Relaxed point defects in Ca3SiO (Pnma)

Each is one defect in a periodic cell, named by the atoms that it adds and removes. Nearby atoms may have rearranged, and its site needn't be the most stable one. Unless it was free, the lattice is the bulk crystal's, which may come from another functional.

Ca in place of one O atom (Ca49O15Si16, charge +4), relaxed in r2SCAN:
80
Lattice="-13.2755 0 0 -6.6378 9.3962 6.6562 -6.6378 9.3962 -6.6562" pbc="T T T"
Ca -15.122 9.196 -5.183
Ca -8.765 9.162 -4.955
Ca -11.917 9.269 -4.752
Ca -18.261 9.121 -4.479
Ca -16.638 11.765 -3.627
Ca -9.978 11.782 -3.633
Si -6.859 7.132 -3.482
Si -13.368 7 -3.412
Si -19.852 11.649 -3.416
Si -13.209 11.782 -3.391
O -9.958 4.7 -3.33
O -10.086 9.42 -3.253
O -16.593 14.091 -3.329
O -9.961 14.097 -3.324
O -16.518 9.401 -3.214
Ca -10.088 7.041 -3.024
Ca -16.462 7.027 -2.936
Ca -14.753 4.448 -1.882
Ca -21.386 13.838 -1.864
Ca -8.151 4.584 -1.813
Ca -8.152 9.59 -1.813
Ca -14.723 9.682 -1.829
Ca -14.855 13.707 -1.783
Ca -11.438 4.491 -1.544
Ca -11.471 13.755 -1.512
Ca -18.132 13.886 -1.547
Ca -4.744 4.403 -1.443
Ca -18.03 9.652 -1.386
Ca -11.454 9.682 -1.442
Ca -13.251 7.072 -0.403
Ca -6.569 7.064 -0.366
Ca -13.347 16.042 -0.388
Ca -19.782 16.44 -0.233
Si -3.004 2.221 -0.06
Si -9.947 2.326 0.025
O -6.62 4.715 -0.001
O -13.261 4.817 -0.02
Si -16.723 7.017 0.029
Si -10.01 7.015 -0.025
O -13.277 9.385 0.002
O -6.637 9.397 -0.003
Si -16.54 11.779 0.023
Si -9.821 11.771 -0.038
O -13.296 13.93 0.016
O -19.93 14.09 -0.002
Si -16.56 16.49 -0.033
Ca -13.272 18.651 -0.007
Si -23.601 16.594 0.069
Ca -6.745 2.357 0.225
Ca -13.225 2.664 0.342
Ca -19.981 11.734 0.349
Ca -13.303 11.694 0.412
Ca -15.098 9.09 1.449
Ca -8.514 9.146 1.392
Ca -21.815 14.404 1.434
Ca -8.42 4.909 1.541
Ca -15.08 5.01 1.513
Ca -15.116 14.297 1.548
Ca -11.705 5.042 1.78
Ca -11.821 9.089 1.825
Ca -18.396 9.21 1.808
Ca -18.407 14.206 1.816
Ca -5.163 4.967 1.859
Ca -11.805 14.353 1.878
Ca -10.102 11.772 2.92
Ca -16.452 11.756 3.01
O -10.031 9.401 3.213
O -16.471 9.381 3.256
O -9.96 14.098 3.323
Si -13.34 7.002 3.385
Si -6.696 7.166 3.417
Si -13.184 11.796 3.409
Si -19.696 11.676 3.454
Ca -16.595 7.018 3.649
Ca -9.893 7.027 3.62
Ca -8.303 9.719 4.498
Ca -14.633 9.526 4.748
Ca -17.786 9.691 4.959
Ca -11.436 9.597 5.17
O -13.275 9.394 6.653

Ca in place of one O atom (Ca49O15Si16, charge +3, atomic moments summing to 0.3 μB), relaxed in r2SCAN:
80
Lattice="-13.2755 0 0 -6.6378 9.3962 6.6562 -6.6378 9.3962 -6.6562" pbc="T T T"
Ca -14.945 9.383 -4.993
Ca -8.397 9.396 -4.951
Ca -18.229 9.166 -4.883
Ca -11.708 9.229 -4.92
Ca -9.929 11.751 -3.719
Ca -16.737 11.797 -3.599
Si -13.372 11.675 -3.455
Si -6.69 7.095 -3.393
Si -19.967 11.796 -3.365
O -9.971 4.748 -3.316
O -16.606 4.774 -3.317
Si -13.294 7.096 -3.277
O -16.613 9.457 -3.284
O -9.974 9.455 -3.327
Ca -9.856 7.093 -3.134
O -10.191 14.166 -3.1
Ca -16.464 7.119 -3.025
Ca -14.922 4.518 -1.683
Ca -14.891 9.718 -1.697
Ca -8.285 9.69 -1.672
Ca -11.636 12.889 -1.652
Ca -14.926 13.863 -1.725
Ca -8.318 4.535 -1.648
Ca -11.617 4.739 -1.63
Ca -4.97 4.676 -1.627
Ca -11.59 9.406 -1.592
Ca -18.214 9.604 -1.576
Ca -21.607 13.915 -1.611
Ca -18.268 13.994 -1.627
Ca -11.627 15.466 -1.632
Ca -6.748 7.121 -0.264
Ca -13.449 7.111 -0.167
O -13.091 14.154 -0.193
Ca -19.973 16.5 -0.207
O -6.633 0.065 0.005
Si -10 2.393 -0.012
Si -3.29 2.396 -0.017
O -13.31 4.769 0.03
O -6.662 4.776 0.023
Si -9.984 7.09 -0.007
O -19.927 9.45 0.009
O -13.306 9.458 0.041
Si -16.58 11.82 0.038
O -19.948 14.132 0.029
Ca -13.775 16.433 0.033
Si -16.631 7.087 0.078
Si -9.889 11.659 0.126
Si -16.672 16.495 0.053
Si -23.115 16.651 0.102
Ca -6.565 2.416 0.192
Ca -13.146 2.49 0.21
Ca -19.866 11.786 0.315
Ca -13.313 11.737 0.444
Ca -14.965 4.795 1.631
Ca -8.382 4.88 1.62
Ca -8.404 9.315 1.607
Ca -15.032 9.438 1.598
Ca -11.656 5.013 1.702
Ca -5.076 5 1.733
Ca -18.345 9.211 1.737
Ca -11.677 9.198 1.728
Ca -15.004 14.129 1.716
Ca -21.574 14.287 1.705
Ca -18.296 14.366 1.706
Ca -11.598 14.402 1.677
Ca -10.089 11.807 3.134
Ca -16.75 11.803 3.175
O -9.977 4.736 3.339
Si -13.263 7.078 3.349
Ca -16.193 7.163 3.318
Si -6.832 7.244 3.324
O -16.588 9.445 3.331
O -10.006 9.452 3.349
Si -19.902 11.79 3.391
Si -13.287 11.829 3.377
Ca -9.938 7.09 3.597
Ca -8.305 9.694 4.855
Ca -18.148 9.566 5.007
Ca -14.891 9.68 4.989
Ca -11.588 9.564 5.062

Ca in place of one Si atom (Ca49O16Si15, charge +2, atomic moments summing to 0.5 μB), relaxed in r2SCAN:
80
Lattice="-13.2755 0 0 -6.6378 9.3962 6.6562 -6.6378 9.3962 -6.6562" pbc="T T T"
Ca -18.176 9.178 -5.053
Ca -8.423 9.206 -5.115
Ca -14.945 9.217 -5.032
Ca -11.682 9.252 -4.933
Ca -16.373 11.745 -3.524
Ca -10.157 11.743 -3.491
O -16.59 4.701 -3.323
O -9.946 4.701 -3.328
Si -13.28 7.049 -3.312
Si -6.639 7.131 -3.341
O -16.559 9.385 -3.327
O -9.982 9.383 -3.322
Ca -19.903 11.749 -3.349
Si -13.26 11.746 -3.332
Ca -9.964 7.042 -3.169
Ca -16.588 7.043 -3.128
Ca -14.883 4.609 -1.727
Ca -8.25 4.57 -1.701
Ca -14.852 9.514 -1.714
Ca -14.856 13.975 -1.709
Ca -4.907 4.528 -1.599
Ca -11.555 4.606 -1.64
Ca -8.373 9.38 -1.576
Ca -11.593 9.511 -1.611
Ca -11.595 13.978 -1.613
Ca -21.652 14.11 -1.57
Ca -18.098 9.429 -1.508
Ca -18.099 14.062 -1.508
Ca -6.595 7.032 -0.179
Ca -13.275 7.05 -0.18
Ca -13.275 16.438 -0.177
Ca -19.87 16.457 -0.179
Ca -13.265 2.348 -0.118
Si -9.939 2.347 -0.006
Si -3.279 2.348 0.014
O -13.264 4.701 -0.015
O -6.627 4.699 -0.003
Si -16.61 7.054 0.001
Si -9.951 7.058 -0.013
O -13.27 9.392 0.013
O -6.633 9.371 0.036
Si -16.564 11.744 -0.008
Si -9.945 11.744 -0.011
O -19.907 14.118 0.037
O -13.27 14.096 0.014
Si -23.227 16.432 -0.011
Si -16.61 16.435 0.003
Ca -6.658 2.349 0.181
Ca -13.272 11.744 0.201
Ca -19.932 11.744 0.299
Ca -15.059 4.891 1.543
Ca -11.534 4.919 1.6
Ca -8.302 4.877 1.629
Ca -14.992 9.269 1.605
Ca -14.987 14.217 1.612
Ca -5.041 4.84 1.722
Ca -8.327 9.22 1.652
Ca -18.313 9.258 1.745
Ca -11.655 9.261 1.718
Ca -18.309 14.232 1.742
Ca -11.652 14.225 1.716
Ca -21.599 14.268 1.655
Ca -9.918 11.744 3.13
Ca -16.601 11.744 3.152
O -9.921 4.71 3.33
O -3.341 4.707 3.335
Si -13.278 6.96 3.317
Si -6.641 7.043 3.344
O -16.583 9.391 3.328
O -9.952 9.391 3.333
Si -13.253 11.745 3.345
Si -19.892 11.745 3.366
Ca -16.602 7.05 3.49
Ca -9.949 7.051 3.531
Ca -14.882 9.524 4.949
Ca -8.242 9.483 4.926
Ca -18.189 9.486 5.019
Ca -11.543 9.567 5.059
O -19.902 9.392 6.64
O -13.265 9.394 6.652

Ca in place of one Si atom (Ca49O16Si15, charge +4), relaxed in r2SCAN:
80
Lattice="-13.2755 0 0 -6.6378 9.3962 6.6562 -6.6378 9.3962 -6.6562" pbc="T T T"
Ca -18.176 9.127 -5.056
Ca -8.428 9.17 -5.125
Ca -14.961 9.232 -5.034
Ca -11.683 9.279 -4.918
Ca -16.346 11.744 -3.472
Ca -10.177 11.744 -3.443
Si -13.286 7.056 -3.338
Si -6.646 7.133 -3.343
O -16.585 9.388 -3.322
O -9.955 9.391 -3.318
Ca -19.909 11.745 -3.308
Si -13.252 11.744 -3.306
O -23.228 14.097 -3.319
O -16.586 14.1 -3.322
Ca -10.008 7.033 -3.178
Ca -16.559 7.029 -3.127
Ca -14.863 4.605 -1.743
Ca -8.24 4.597 -1.716
Ca -14.842 9.498 -1.73
Ca -14.843 13.991 -1.728
Ca -4.889 4.531 -1.582
Ca -11.548 4.609 -1.632
Ca -8.385 9.26 -1.566
Ca -11.586 9.494 -1.605
Ca -11.588 13.997 -1.608
Ca -21.66 14.229 -1.565
Ca -18.079 9.323 -1.491
Ca -18.082 14.166 -1.493
Ca -13.269 7.048 -0.218
Ca -13.269 16.44 -0.214
Ca -13.271 2.347 -0.14
Ca -6.579 7.01 -0.15
Si -16.655 11.748 -0.089
Si -9.845 11.748 -0.11
Ca -19.853 16.478 -0.15
O -6.628 0.014 -0.001
O -13.262 4.697 -0.002
O -6.628 4.681 0.001
Si -16.604 7.038 0.01
Si -9.948 7.049 -0.006
O -13.271 9.397 0.013
O -6.632 9.382 0.003
O -19.907 14.105 0.005
O -13.271 14.09 0.014
Si -23.223 16.437 -0.007
Si -16.603 16.447 0.012
Si -10.018 2.349 0.08
Si -3.219 2.351 0.095
Ca -6.69 2.348 0.221
Ca -13.282 11.744 0.18
Ca -19.933 11.743 0.339
Ca -15.063 4.926 1.532
Ca -8.32 4.862 1.628
Ca -11.536 4.97 1.599
Ca -15.002 9.241 1.593
Ca -8.33 9.214 1.638
Ca -14.997 14.246 1.599
Ca -21.605 14.275 1.641
Ca -5.046 4.814 1.74
Ca -11.67 9.226 1.73
Ca -18.329 9.261 1.748
Ca -18.328 14.229 1.749
Ca -11.672 14.26 1.732
Ca -16.621 11.744 3.118
Ca -9.883 11.744 3.069
Si -13.285 6.962 3.314
Si -6.649 7.043 3.319
O -16.586 9.401 3.321
O -9.949 9.405 3.327
Si -13.243 11.745 3.344
O -16.585 14.088 3.322
O -9.95 14.083 3.328
Si -19.881 11.743 3.369
Ca -16.646 7.058 3.48
Ca -9.922 7.064 3.533
Ca -14.874 9.498 4.936
Ca -8.225 9.488 4.914
Ca -18.183 9.483 5.028
Ca -11.523 9.564 5.075
O -19.901 9.395 6.655

Ca in place of one Si atom (Ca49O16Si15, charge +3, atomic moments summing to 0.3 μB), loosely relaxed in r2SCAN:
80
Lattice="-13.2755 0 0 -6.6378 9.3962 6.6562 -6.6378 9.3962 -6.6562" pbc="T T T"
Ca -18.18 9.161 -5.073
Ca -8.425 9.189 -5.146
Ca -14.957 9.236 -5.029
Ca -11.674 9.269 -4.93
Ca -16.359 11.745 -3.486
Ca -10.162 11.744 -3.482
O -16.592 4.698 -3.328
O -9.946 4.699 -3.327
Si -13.283 7.068 -3.33
Si -6.64 7.144 -3.344
O -16.589 9.4 -3.321
O -9.947 9.4 -3.325
Si -13.258 11.743 -3.319
Ca -19.876 11.762 -3.33
O -23.223 14.088 -3.325
O -16.588 14.09 -3.321
Ca -9.976 7.045 -3.171
Ca -16.579 7.043 -3.126
Ca -14.877 4.615 -1.74
Ca -8.254 4.586 -1.7
Ca -14.852 9.508 -1.714
Ca -14.851 13.983 -1.712
Ca -4.905 4.532 -1.597
Ca -11.562 4.606 -1.644
Ca -8.365 9.335 -1.56
Ca -11.58 9.513 -1.61
Ca -11.587 13.977 -1.615
Ca -21.64 14.152 -1.562
Ca -18.09 9.386 -1.48
Ca -18.095 14.104 -1.487
Ca -6.592 7.018 -0.152
Ca -13.272 7.054 -0.215
Ca -13.274 16.433 -0.211
Ca -19.866 16.468 -0.152
Ca -13.285 2.345 -0.144
Si -9.903 11.75 -0.061
O -6.631 0.007 0.001
Si -3.269 2.356 0.038
O -13.266 4.71 -0.027
O -6.631 4.687 0.001
Si -16.607 7.048 0.011
Si -9.949 7.049 -0.004
O -13.266 9.396 0.012
O -6.628 9.361 0.04
Si -16.586 11.75 -0.044
O -19.903 14.124 0.039
O -13.267 14.09 0.014
Si -23.222 16.428 -0.006
Si -16.61 16.43 0.008
Si -9.99 2.354 0.055
Ca -6.665 2.347 0.198
Ca -13.277 11.743 0.204
Ca -19.929 11.743 0.306
Ca -15.055 4.904 1.522
Ca -11.542 4.935 1.586
Ca -8.31 4.858 1.636
Ca -8.327 9.227 1.646
Ca -14.996 9.265 1.601
Ca -14.99 14.224 1.61
Ca -5.04 4.825 1.729
Ca -11.656 9.244 1.718
Ca -11.657 14.243 1.72
Ca -21.595 14.262 1.653
Ca -18.321 9.259 1.754
Ca -18.321 14.232 1.753
Ca -16.615 11.744 3.13
Ca -9.907 11.743 3.107
Si -13.28 6.955 3.314
Si -6.645 7.035 3.327
O -16.582 9.393 3.329
O -9.955 9.392 3.329
Si -19.891 11.743 3.36
Si -13.257 11.742 3.359
Ca -16.615 7.047 3.49
Ca -9.941 7.049 3.535
Ca -8.24 9.477 4.917
Ca -18.192 9.486 5.019
Ca -14.888 9.509 4.954
Ca -11.536 9.563 5.066
O -6.628 9.379 6.625

Ca in place of one Si atom (Ca49O16Si15, charge +1, atomic moments summing to 0.8 μB), relaxed in r2SCAN:
80
Lattice="-13.2755 0 0 -6.6378 9.3962 6.6562 -6.6378 9.3962 -6.6562" pbc="T T T"
Ca -8.376 9.176 -5.085
Ca -18.219 9.153 -5.031
Ca -14.957 9.213 -5.037
Ca -11.659 9.26 -4.952
Ca -16.398 11.743 -3.534
Ca -10.117 11.742 -3.502
O -16.586 4.695 -3.326
Si -13.281 7.054 -3.332
Si -6.636 7.061 -3.315
O -16.563 9.378 -3.327
O -9.982 9.371 -3.322
Si -13.26 11.745 -3.335
Ca -19.899 11.758 -3.311
Ca -9.976 7.034 -3.161
Ca -16.587 7.035 -3.119
Ca -14.882 4.573 -1.719
Ca -8.247 4.569 -1.706
Ca -14.862 9.525 -1.712
Ca -14.863 13.962 -1.709
Ca -4.923 4.52 -1.619
Ca -11.564 4.569 -1.638
Ca -8.365 9.367 -1.587
Ca -11.596 9.524 -1.625
Ca -11.595 13.963 -1.623
Ca -21.641 14.126 -1.58
Ca -18.103 9.428 -1.511
Ca -18.101 14.064 -1.505
Ca -6.589 7.024 -0.182
Ca -13.274 7.061 -0.219
Ca -13.274 16.428 -0.211
Ca -19.864 16.465 -0.18
O -13.264 4.741 -0.055
O -6.629 0.004 -0.001
Si -9.935 2.349 0.003
Si -3.288 2.349 0.02
O -6.628 4.693 0.001
Si -16.611 7.067 -0.002
Si -9.952 7.065 -0.018
O -13.27 9.397 0.006
O -6.632 9.368 0.035
Si -16.558 11.744 -0.009
Si -9.941 11.745 -0.024
O -19.907 14.12 0.037
O -13.269 14.09 0.007
Si -23.228 16.425 -0.018
Si -16.61 16.425 -0.001
Ca -13.272 2.349 0.052
Ca -6.667 2.349 0.193
Ca -13.273 11.743 0.209
Ca -19.937 11.744 0.295
Ca -15.017 4.926 1.563
Ca -11.58 4.948 1.619
Ca -8.318 4.88 1.624
Ca -14.977 9.263 1.618
Ca -14.974 14.22 1.622
Ca -5.022 4.832 1.708
Ca -8.321 9.21 1.654
Ca -18.306 9.258 1.739
Ca -11.65 9.261 1.71
Ca -18.305 14.23 1.739
Ca -11.651 14.223 1.712
Ca -21.596 14.278 1.655
Ca -16.596 11.743 3.145
Ca -9.916 11.743 3.115
O -9.93 4.713 3.33
O -3.338 4.717 3.334
Si -13.275 7.033 3.338
Si -6.641 7.038 3.328
O -16.586 9.396 3.328
O -9.949 9.396 3.331
Si -13.254 11.746 3.33
O -16.586 14.091 3.327
Si -19.891 11.742 3.356
Ca -16.613 7.058 3.497
Ca -9.95 7.056 3.54
Ca -14.88 9.526 4.945
Ca -8.246 9.515 4.942
Ca -18.201 9.519 5.022
Ca -11.565 9.576 5.035
O -6.627 9.355 6.609

Ca in place of one Si atom (Ca49O16Si15, charge -1, atomic moments summing to 0.3 μB), relaxed in r2SCAN:
80
Lattice="-13.2755 0 0 -6.6378 9.3962 6.6562 -6.6378 9.3962 -6.6562" pbc="T T T"
Ca -8.376 9.222 -5.069
Ca -18.226 9.184 -5.004
Ca -14.956 9.209 -5.043
Ca -11.663 9.244 -4.954
Ca -16.418 11.749 -3.53
Ca -10.115 11.749 -3.493
O -16.581 4.693 -3.323
Si -13.281 7.046 -3.318
Si -6.642 7.033 -3.332
O -16.529 9.352 -3.328
O -10.008 9.352 -3.324
Si -13.258 11.744 -3.336
Ca -19.904 11.772 -3.331
Ca -9.943 7.03 -3.164
Ca -16.604 7.032 -3.116
Ca -8.24 4.549 -1.715
Ca -14.877 4.585 -1.72
Ca -14.858 9.516 -1.716
Ca -14.851 13.971 -1.713
Ca -4.921 4.514 -1.617
Ca -11.558 4.601 -1.625
Ca -8.362 9.415 -1.609
Ca -11.592 9.496 -1.622
Ca -11.593 13.99 -1.612
Ca -21.643 14.086 -1.598
Ca -18.106 9.468 -1.539
Ca -18.098 14.033 -1.525
Ca -6.595 7.035 -0.227
Ca -13.286 7.055 -0.173
Ca -13.284 16.427 -0.157
Ca -19.87 16.458 -0.213
Ca -13.257 2.345 0.013
Si -9.916 2.344 -0.011
Si -3.308 2.344 0.006
O -13.265 4.728 -0.036
O -6.628 4.7 -0.005
Si -16.61 7.067 0.001
Si -9.952 7.067 -0.016
O -13.269 9.391 0.005
O -6.632 9.375 0.027
Si -16.531 11.748 0.012
Si -9.975 11.749 0.002
O -19.908 14.126 0.042
O -13.27 14.087 0.011
Si -23.231 16.426 -0.012
Si -16.605 16.426 0.007
Ca -6.656 2.348 0.184
Ca -13.26 11.738 0.197
Ca -19.934 11.752 0.289
Ca -15.04 4.884 1.571
Ca -11.565 4.925 1.639
Ca -8.311 4.889 1.616
Ca -8.325 9.21 1.643
Ca -14.978 9.297 1.617
Ca -14.978 14.178 1.623
Ca -21.605 14.282 1.647
Ca -5.04 4.853 1.713
Ca -18.303 9.25 1.726
Ca -11.65 9.277 1.71
Ca -18.307 14.241 1.738
Ca -11.658 14.194 1.724
Ca -9.901 11.742 3.128
Ca -16.622 11.741 3.162
O -9.884 4.744 3.33
O -3.379 4.743 3.336
Si -13.28 7.03 3.331
Si -6.643 7.052 3.339
O -16.591 9.396 3.325
O -9.945 9.395 3.329
Si -13.252 11.74 3.332
O -16.592 14.088 3.331
Si -19.889 11.743 3.37
Ca -16.593 7.062 3.497
Ca -9.953 7.061 3.547
Ca -14.88 9.54 4.939
Ca -8.244 9.501 4.941
Ca -18.198 9.486 5.028
Ca -11.564 9.58 5.03
O -13.266 9.394 6.648
O -6.627 9.353 6.605
